Relaxed surfaces of Ir2Ba7O13 (P-1)

Miller indices refer to the conventional cell with roughly a = 6.6 Å, b = 6.0 Å, c = 19.8 Å, alpha = 90.2°, beta = 93.7°, gamma = 89.7°. A slab's termination, or an adsorbate's site, needn't be the most stable one. Unless it was free, the lattice is the bulk crystal's, which may come from another functional.

A (001) slab with H added as an adsorbate (28 Ba, 1 H, 8 Ir and 52 O atoms, net moment 1 μB), relaxed in r2SCAN with the first 28 atoms held:
89
Lattice="8.881 0 0 -0.8751 8.8778 0 0 0 33.656" pbc="T T F"
O 4.26 1.688 6.746
O 8.274 6.137 6.748
O 0.966 1.427 6.991
Ba 2.738 3.591 6.987
O 4.975 5.864 6.991
Ba 6.741 8.033 6.987
Ba 6.943 4.128 7.141
Ba 2.052 8.564 7.136
O 7.564 1.615 8.447
O 2.69 6.051 8.444
Ir 0.538 1.609 8.85
O 0.645 3.526 8.766
Ir 4.545 6.045 8.848
O 4.652 7.961 8.768
O 4.552 4.089 9.016
O -0.329 8.532 9.019
Ba 5.107 1.592 9.108
Ba 0.235 6.037 9.111
O 2.461 1.549 9.291
O 6.468 5.983 9.292
O 0.153 1.689 10.771
O 4.159 6.124 10.77
Ba 2.562 3.781 10.875
Ba 6.563 8.218 10.875
Ba 2.2 0.073 11.564
O 4.567 2.154 11.626
Ba 6.204 4.507 11.559
O -0.307 6.597 11.627
O 2.297 2.316 13.111
O 6.294 6.76 13.098
Ba 8.599 2.272 13.268
Ba 3.716 6.701 13.274
O 4.259 4.183 13.412
O -0.62 8.626 13.409
Ir 4.211 2.231 13.537
Ir 8.208 6.673 13.534
O 4.069 0.315 13.64
O 8.062 4.758 13.633
O 6.085 2.197 13.913
O 1.199 6.636 13.929
O 3.783 2.388 15.407
O 7.761 6.831 15.393
Ba 2.115 0.057 15.561
Ba 1.896 4.361 15.61
Ba 6.121 4.482 15.564
Ba 5.876 8.81 15.583
O 0.251 2.04 15.75
O 4.227 6.465 15.77
O 6.799 2.217 17.2
O 1.934 6.658 17.268
O -0.072 4.097 17.527
O 3.954 8.537 17.543
Ir -0.213 2.18 17.611
Ir 3.807 6.621 17.64
O 8.623 0.227 17.716
O 3.756 4.671 17.764
Ba 4.288 2.153 17.912
Ba -0.579 6.587 17.864
O 1.701 2.107 18.063
O 5.725 6.526 18.054
O 8.268 2.226 19.509
Ba 1.788 4.369 19.616
O 3.469 6.697 19.564
Ba 5.825 8.76 19.578
Ba 1.469 0.668 20.29
Ba 5.45 5.063 20.269
O 3.938 2.767 20.408
O 7.869 7.137 20.357
O 1.485 2.921 21.801
O 5.611 7.253 21.9
Ba 7.707 2.765 22.002
O 8.37 0.285 22.115
Ba 2.991 7.298 22.118
Ir 3.465 2.814 22.313
O 3.492 4.748 22.279
Ir 7.539 7.21 22.269
O 3.29 0.927 22.414
O 7.446 5.286 22.37
O 0.523 7.203 22.626
O 5.317 2.757 22.964
Ba 0.984 4.661 23.911
Ba 6.133 0.317 24.081
Ba 1.213 0.723 24.171
Ba 5.394 5.334 24.172
O 7.196 7.398 24.161
O 8.57 2.62 24.388
O 3.006 2.917 24.371
O 3.879 7.246 24.464
H 3.899 2.716 24.686

A (001) slab with H added as an adsorbate (28 Ba, 1 H, 8 Ir and 52 O atoms, net moment 1 μB), relaxed in r2SCAN with the first 28 atoms held:
89
Lattice="8.881 0 0 -0.8751 8.8778 0 0 0 33.656" pbc="T T F"
O 4.26 1.688 6.746
O 8.274 6.137 6.748
O 0.966 1.427 6.991
Ba 2.738 3.591 6.987
O 4.975 5.864 6.991
Ba 6.741 8.033 6.987
Ba 6.943 4.128 7.141
Ba 2.052 8.564 7.136
O 7.564 1.615 8.447
O 2.69 6.051 8.444
Ir 0.538 1.609 8.85
O 0.645 3.526 8.766
Ir 4.545 6.045 8.848
O 4.652 7.961 8.768
O 4.552 4.089 9.016
O -0.329 8.532 9.019
Ba 5.107 1.592 9.108
Ba 0.235 6.037 9.111
O 2.461 1.549 9.291
O 6.468 5.983 9.292
O 0.153 1.689 10.771
O 4.159 6.124 10.77
Ba 2.562 3.781 10.875
Ba 6.563 8.218 10.875
Ba 2.2 0.073 11.564
O 4.567 2.154 11.626
Ba 6.204 4.507 11.559
O -0.307 6.597 11.627
O 2.3 2.318 13.11
O 6.292 6.752 13.101
Ba 8.601 2.273 13.263
Ba 3.715 6.713 13.265
O 4.254 4.194 13.402
O -0.63 8.627 13.401
Ir 4.212 2.241 13.537
Ir 8.208 6.678 13.535
O 8.072 4.761 13.639
O 4.079 0.326 13.65
O 6.088 2.217 13.908
O 1.199 6.651 13.927
O 3.794 2.416 15.408
O 7.757 6.833 15.394
Ba 6.112 4.493 15.542
Ba 2.136 0.057 15.581
Ba 1.889 4.383 15.598
Ba 5.871 8.819 15.591
O 0.27 2.029 15.734
O 4.188 6.477 15.769
O 6.817 2.22 17.19
O 1.896 6.676 17.274
O -0.056 4.098 17.506
O 3.906 8.574 17.513
Ir -0.19 2.179 17.589
Ir 3.773 6.66 17.635
O 8.635 0.227 17.718
O 3.734 4.711 17.786
Ba 4.299 2.193 17.916
Ba -0.618 6.581 17.872
O 5.687 6.582 18.045
O 1.719 2.107 18.053
O 8.305 2.23 19.481
Ba 1.791 4.398 19.604
O 3.426 6.776 19.563
Ba 5.808 8.782 19.612
Ba 1.435 0.607 20.28
Ba 5.428 5.166 20.302
O 3.872 2.866 20.42
O 7.741 7.111 20.376
O 1.511 2.908 21.852
Ba 7.726 2.853 21.859
O 5.506 7.266 22.033
O 8.307 0.369 22.06
Ba 2.972 7.352 22.092
O 3.427 4.842 22.249
O 3.381 0.96 22.343
Ir 3.444 2.875 22.335
Ir 7.509 7.251 22.301
O 7.489 5.27 22.442
O 0.572 7.272 22.585
O 5.31 2.886 22.778
Ba 0.893 4.685 23.89
Ba 6.306 0.543 23.974
Ba 1.239 0.806 24.053
Ba 5.437 5.259 24.061
O 2.94 2.993 24.171
O 7.216 7.469 24.181
O 8.332 2.528 24.326
O 3.795 7.335 24.76
H 3.331 7.375 25.6

A (001) slab (28 Ba, 8 Ir and 52 O atoms), relaxed in r2SCAN with the first 28 atoms held:
88
Lattice="8.881 0 0 -0.8751 8.8778 0 0 0 33.656" pbc="T T F"
O 4.26 1.688 6.746
O 8.274 6.137 6.748
O 0.966 1.427 6.991
Ba 2.738 3.591 6.987
O 4.975 5.864 6.991
Ba 6.741 8.033 6.987
Ba 6.943 4.128 7.141
Ba 2.052 8.564 7.136
O 7.564 1.615 8.447
O 2.69 6.051 8.444
Ir 0.538 1.609 8.85
O 0.645 3.526 8.766
Ir 4.545 6.045 8.848
O 4.652 7.961 8.768
O 4.552 4.089 9.016
O -0.329 8.532 9.019
Ba 5.107 1.592 9.108
Ba 0.235 6.037 9.111
O 2.461 1.549 9.291
O 6.468 5.983 9.292
O 0.153 1.689 10.771
O 4.159 6.124 10.77
Ba 2.562 3.781 10.875
Ba 6.563 8.218 10.875
Ba 2.2 0.073 11.564
O 4.567 2.154 11.626
Ba 6.204 4.507 11.559
O -0.307 6.597 11.627
O 2.294 2.319 13.106
O 6.298 6.756 13.104
Ba 8.596 2.271 13.269
Ba 3.719 6.709 13.267
O 4.256 4.188 13.403
O -0.623 8.627 13.407
Ir 4.208 2.236 13.535
Ir 8.212 6.675 13.536
O 4.067 0.321 13.642
O 8.072 4.76 13.641
O 6.082 2.205 13.919
O 1.204 6.645 13.921
O 3.773 2.401 15.399
O 7.774 6.838 15.4
Ba 2.118 0.053 15.564
Ba 1.883 4.376 15.595
Ba 6.12 4.492 15.561
Ba 5.885 8.813 15.596
O 0.227 2.026 15.758
O 4.229 6.467 15.757
O 6.799 2.222 17.239
O 1.921 6.661 17.241
O -0.067 4.105 17.518
O 3.935 8.544 17.518
Ir -0.208 2.19 17.622
Ir 3.795 6.629 17.623
O 8.624 0.237 17.753
O 3.748 4.677 17.751
Ba 4.284 2.156 17.888
Ba -0.593 6.594 17.889
O 1.706 2.106 18.052
O 5.71 6.547 18.051
O 8.312 2.269 19.532
O 3.436 6.706 19.532
Ba 1.8 4.356 19.598
Ba 5.802 8.795 19.596
Ba 1.442 0.642 20.28
Ba 5.446 5.08 20.279
O 3.85 2.742 20.382
O 7.854 7.18 20.385
O 1.544 2.874 21.865
O 5.547 7.307 21.867
Ba 7.78 2.832 22.047
Ba 2.901 7.275 22.048
O 8.328 0.333 22.14
O 3.452 4.774 22.137
Ir 3.468 2.821 22.304
Ir 7.47 7.256 22.307
O 3.366 0.903 22.386
O 7.374 5.339 22.388
O 5.323 2.82 22.703
O 0.444 7.259 22.709
Ba 5.958 0.3 24.015
Ba 1.078 4.738 24.02
Ba 1.275 0.834 24.167
O 3.041 3 24.164
Ba 5.274 5.276 24.163
O 7.041 7.434 24.166
O -0.252 2.731 24.412
O 3.747 7.177 24.408
